Relaxed structures: Immm Li2PdO2(001) on I4/mcm BaTe2(100)

6 cells of Li2PdO2(001) on 1 of BaTe2(100), with [010] along [010]; the film is strained by −0.3% and −3.5% in the plane and +1.6% along its normal. The learned potential PET-MAD placed the film on the substrate, for up to three pairs of terminations. DFT then relaxed up to 6 Å on each side of the interface, with the rest of the substrate held and the rest of the film rigid, and the same atoms of each slab alone.

The interface (14 Ba, 60 Li, 60 O, 30 Pd and 28 Te atoms), relaxed in r2SCAN+rVV10:
192
Lattice="7.2063 0 0 0 8.9406 0 0 0 60.48" pbc="T T F"
Te 2.488 0.007 6.608
Te 4.719 4.472 6.605
Ba 0 2.237 7.759
Ba 0.005 6.707 7.756
Te 2.7 4.472 8.512
Te 4.51 8.939 8.514
Te 0.953 -0.001 10.258
Te 6.254 4.476 10.258
Ba 3.601 2.234 11.229
Ba 3.602 6.705 11.23
Te 6.219 0 12.245
Te 0.987 4.47 12.245
Te 2.616 0 13.874
Te 4.59 4.47 13.874
Ba 0 2.235 14.861
Ba 0 6.705 14.861
Te 4.59 0 15.848
Te 2.616 4.47 15.848
Te 0.987 0 17.477
Te 6.219 4.47 17.477
Ba 3.603 2.235 18.464
Ba 3.603 6.705 18.464
Te 6.219 0 19.451
Te 0.987 4.47 19.451
Te 2.616 0 21.08
Te 4.59 4.47 21.08
Ba 0 2.235 22.067
Ba 0 6.705 22.067
Te 4.59 0 23.055
Te 2.616 4.47 23.055
Te 0.987 0 24.683
Te 6.219 4.47 24.683
Ba 3.602 2.238 25.702
Ba 3.604 6.71 25.752
Te 6.373 0.079 26.831
Te 0.842 4.411 26.824
Te 2.345 0.082 28.403
Te 4.863 4.41 28.38
Ba 7.204 6.713 29.245
Ba 0.004 2.256 29.689
Te 2.497 4.596 29.782
Te 4.724 8.851 29.791
Li 1.884 0.468 32.016
Li 1.923 6.417 32.028
Li 5.361 4.052 32.057
O 0.019 6.747 32.127
Li 5.316 7.052 32.051
O 0.032 0.817 32.162
O 0.005 3.739 32.163
Li 5.316 0.907 32.266
Li 1.919 3.615 32.255
O 3.611 6.757 32.55
O 3.537 0.829 32.594
O 3.688 3.747 32.596
Pd 0.018 2.278 33.594
Pd 0.016 5.259 33.559
Pd 0.025 8.239 33.558
Pd 3.62 2.287 33.939
Pd 3.64 5.268 33.896
Pd 3.595 8.247 33.894
O 0.015 0.772 34.992
O 0.025 3.786 34.992
O 0.021 6.75 34.962
O 3.606 0.775 35.306
O 3.643 3.797 35.307
O 3.623 6.758 35.279
Li 1.817 6.752 35.644
Li 5.43 6.756 35.642
Li 1.808 0.793 35.653
Li 5.42 0.788 35.653
Li 1.828 3.779 35.653
Li 5.439 3.775 35.653
Li 0.021 2.284 36.418
Li 0.024 5.26 36.413
Li 0.018 8.248 36.414
Li 3.624 2.285 36.601
Li 3.629 5.269 36.598
Li 3.619 8.242 36.598
O 1.778 2.285 37.007
O 5.47 2.283 37.007
O 1.78 5.267 37.007
O 5.475 5.268 37.009
O 1.773 8.241 37.009
O 5.467 8.242 37.007
Pd 1.823 0.794 38.396
Pd 5.426 0.794 38.396
Pd 1.823 3.774 38.396
Pd 5.426 3.774 38.396
Pd 1.823 6.755 38.396
Pd 5.426 6.755 38.396
O 1.824 2.285 39.788
O 5.427 2.285 39.788
O 1.824 5.266 39.788
O 5.427 5.266 39.788
O 1.824 8.246 39.788
O 5.427 8.246 39.788
Li 0.021 2.283 40.281
Li 3.624 2.283 40.281
Li 0.021 5.264 40.281
Li 3.624 5.264 40.281
Li 0.021 8.244 40.281
Li 3.624 8.244 40.281
Li 1.823 0.794 41.167
Li 5.426 0.794 41.167
Li 1.823 3.775 41.167
Li 5.426 3.775 41.167
Li 1.823 6.755 41.167
Li 5.426 6.755 41.167
O 0.022 0.793 41.659
O 3.625 0.793 41.659
O 0.022 3.774 41.659
O 3.625 3.774 41.659
O 0.022 6.754 41.659
O 3.625 6.754 41.659
Pd 0.021 2.284 43.05
Pd 3.625 2.284 43.05
Pd 0.021 5.265 43.05
Pd 3.625 5.265 43.05
Pd 0.021 8.245 43.05
Pd 3.625 8.245 43.05
O 0.022 0.795 44.442
O 3.626 0.795 44.442
O 0.022 3.775 44.442
O 3.626 3.775 44.442
O 0.022 6.756 44.442
O 3.626 6.756 44.442
Li 1.823 0.793 44.934
Li 5.426 0.793 44.934
Li 1.823 3.773 44.934
Li 5.426 3.773 44.934
Li 1.823 6.754 44.934
Li 5.426 6.754 44.934
Li 0.021 2.285 45.82
Li 3.624 2.285 45.82
Li 0.021 5.265 45.82
Li 3.624 5.265 45.82
Li 0.021 8.245 45.82
Li 3.624 8.245 45.82
O 1.823 2.284 46.312
O 5.426 2.284 46.312
O 1.823 5.264 46.312
O 5.426 5.264 46.312
O 1.823 8.244 46.312
O 5.426 8.244 46.312
Pd 1.823 0.794 47.703
Pd 5.426 0.794 47.703
Pd 1.823 3.774 47.703
Pd 5.426 3.774 47.703
Pd 1.823 6.755 47.703
Pd 5.426 6.755 47.703
O 1.824 2.286 49.089
O 5.427 2.286 49.089
O 1.824 5.266 49.089
O 5.427 5.266 49.089
O 1.824 8.246 49.089
O 5.427 8.246 49.089
Li 0.022 2.284 49.59
Li 3.626 2.284 49.59
Li 0.022 5.264 49.59
Li 3.626 5.264 49.59
Li 0.022 8.244 49.59
Li 3.626 8.244 49.59
Li 1.825 0.793 50.445
Li 5.428 0.793 50.445
Li 1.825 3.773 50.445
Li 5.428 3.773 50.445
Li 1.825 6.753 50.445
Li 5.428 6.753 50.445
O 0.023 0.794 50.955
O 3.627 0.794 50.955
O 0.023 3.775 50.955
O 3.627 3.775 50.955
O 0.023 6.755 50.955
O 3.627 6.755 50.955
Pd 0.019 2.286 52.358
Pd 3.623 2.286 52.358
Pd 0.019 5.266 52.358
Pd 3.623 5.266 52.358
Pd 0.019 8.246 52.358
Pd 3.623 8.246 52.358
O 0.019 0.796 53.72
O 3.622 0.796 53.72
O 0.019 3.776 53.72
O 3.622 3.776 53.72
O 0.019 6.756 53.72
O 3.622 6.756 53.72
Li 1.82 0.782 53.917
Li 5.423 0.782 53.917
Li 1.82 3.762 53.917
Li 5.423 3.762 53.917
Li 1.82 6.742 53.917
Li 5.423 6.742 53.917

The strained slab of Immm Li2PdO2(001) alone (60 Li, 60 O and 30 Pd atoms), relaxed in r2SCAN+rVV10:
150
Lattice="7.2063 0 0 0 8.9406 0 0 0 35.84" pbc="T T F"
Li 1.815 0.757 7.04
Li 5.418 0.776 7.043
Li 1.815 3.737 7.044
Li 5.418 3.756 7.041
Li 1.814 6.716 7.042
Li 5.417 6.737 7.044
O 0.014 0.799 7.239
O 3.616 0.799 7.24
O 0.013 3.78 7.239
O 3.616 3.779 7.24
O 0.013 6.76 7.24
O 3.615 6.759 7.24
Pd 0.018 2.288 8.609
Pd 3.621 2.288 8.61
Pd 0.018 5.268 8.609
Pd 3.621 5.268 8.61
Pd 0.018 8.249 8.609
Pd 3.621 8.248 8.61
O 0.024 0.798 10.012
O 3.627 0.798 10.013
O 0.024 3.779 10.012
O 3.627 3.778 10.012
O 0.023 6.759 10.012
O 3.626 6.758 10.012
Li 1.825 0.797 10.529
Li 5.429 0.799 10.526
Li 1.826 3.779 10.528
Li 5.428 3.777 10.528
Li 1.825 6.757 10.528
Li 5.428 6.759 10.527
Li 0.024 2.29 11.373
Li 3.626 2.289 11.372
Li 0.023 5.269 11.372
Li 3.627 5.271 11.375
Li 0.023 8.25 11.373
Li 3.627 8.252 11.372
O 1.825 2.288 11.881
O 5.428 2.288 11.881
O 1.825 5.269 11.881
O 5.429 5.269 11.881
O 1.825 8.249 11.881
O 5.428 8.249 11.881
Pd 1.827 0.798 13.269
Pd 5.43 0.798 13.269
Pd 1.827 3.778 13.269
Pd 5.43 3.778 13.269
Pd 1.827 6.759 13.269
Pd 5.43 6.759 13.269
O 1.828 2.289 14.661
O 5.431 2.289 14.661
O 1.828 5.269 14.661
O 5.431 5.269 14.661
O 1.828 8.25 14.661
O 5.431 8.25 14.661
Li 0.025 2.287 15.153
Li 3.628 2.287 15.153
Li 0.025 5.268 15.153
Li 3.628 5.268 15.153
Li 0.025 8.248 15.153
Li 3.628 8.248 15.153
Li 1.827 0.798 16.04
Li 5.43 0.798 16.04
Li 1.827 3.779 16.04
Li 5.43 3.779 16.04
Li 1.827 6.759 16.04
Li 5.43 6.759 16.04
O 0.025 0.797 16.532
O 3.629 0.797 16.532
O 0.025 3.777 16.532
O 3.629 3.777 16.532
O 0.025 6.758 16.532
O 3.629 6.758 16.532
Pd 0.025 2.288 17.922
Pd 3.629 2.288 17.922
Pd 0.025 5.269 17.922
Pd 3.629 5.269 17.922
Pd 0.025 8.249 17.922
Pd 3.629 8.249 17.922
O 0.026 0.799 19.315
O 3.63 0.799 19.315
O 0.026 3.779 19.315
O 3.63 3.779 19.315
O 0.026 6.76 19.315
O 3.63 6.76 19.315
Li 1.827 0.797 19.807
Li 5.43 0.797 19.807
Li 1.827 3.777 19.807
Li 5.43 3.777 19.807
Li 1.827 6.758 19.807
Li 5.43 6.758 19.807
Li 0.025 2.288 20.693
Li 3.628 2.288 20.693
Li 0.025 5.269 20.693
Li 3.628 5.269 20.693
Li 0.025 8.249 20.693
Li 3.628 8.249 20.693
O 1.827 2.287 21.185
O 5.43 2.287 21.185
O 1.827 5.268 21.185
O 5.43 5.268 21.185
O 1.827 8.248 21.185
O 5.43 8.248 21.185
Pd 1.827 0.798 22.576
Pd 5.43 0.798 22.576
Pd 1.827 3.778 22.576
Pd 5.43 3.778 22.576
Pd 1.827 6.759 22.576
Pd 5.43 6.759 22.576
O 1.828 2.289 23.962
O 5.431 2.289 23.962
O 1.828 5.27 23.962
O 5.431 5.27 23.962
O 1.828 8.25 23.962
O 5.431 8.25 23.962
Li 0.026 2.288 24.462
Li 3.63 2.288 24.462
Li 0.026 5.268 24.462
Li 3.63 5.268 24.462
Li 0.026 8.248 24.462
Li 3.63 8.248 24.462
Li 1.829 0.797 25.318
Li 5.432 0.797 25.318
Li 1.829 3.777 25.318
Li 5.432 3.777 25.318
Li 1.829 6.757 25.318
Li 5.432 6.757 25.318
O 0.027 0.798 25.828
O 3.631 0.798 25.828
O 0.027 3.779 25.828
O 3.631 3.779 25.828
O 0.027 6.759 25.828
O 3.631 6.759 25.828
Pd 0.023 2.29 27.231
Pd 3.626 2.29 27.231
Pd 0.023 5.27 27.231
Pd 3.626 5.27 27.231
Pd 0.023 8.25 27.231
Pd 3.626 8.25 27.231
O 0.023 0.8 28.593
O 3.626 0.8 28.593
O 0.023 3.78 28.593
O 3.626 3.78 28.593
O 0.023 6.76 28.593
O 3.626 6.76 28.593
Li 1.824 0.786 28.79
Li 5.427 0.786 28.79
Li 1.824 3.766 28.79
Li 5.427 3.766 28.79
Li 1.824 6.746 28.79
Li 5.427 6.746 28.79
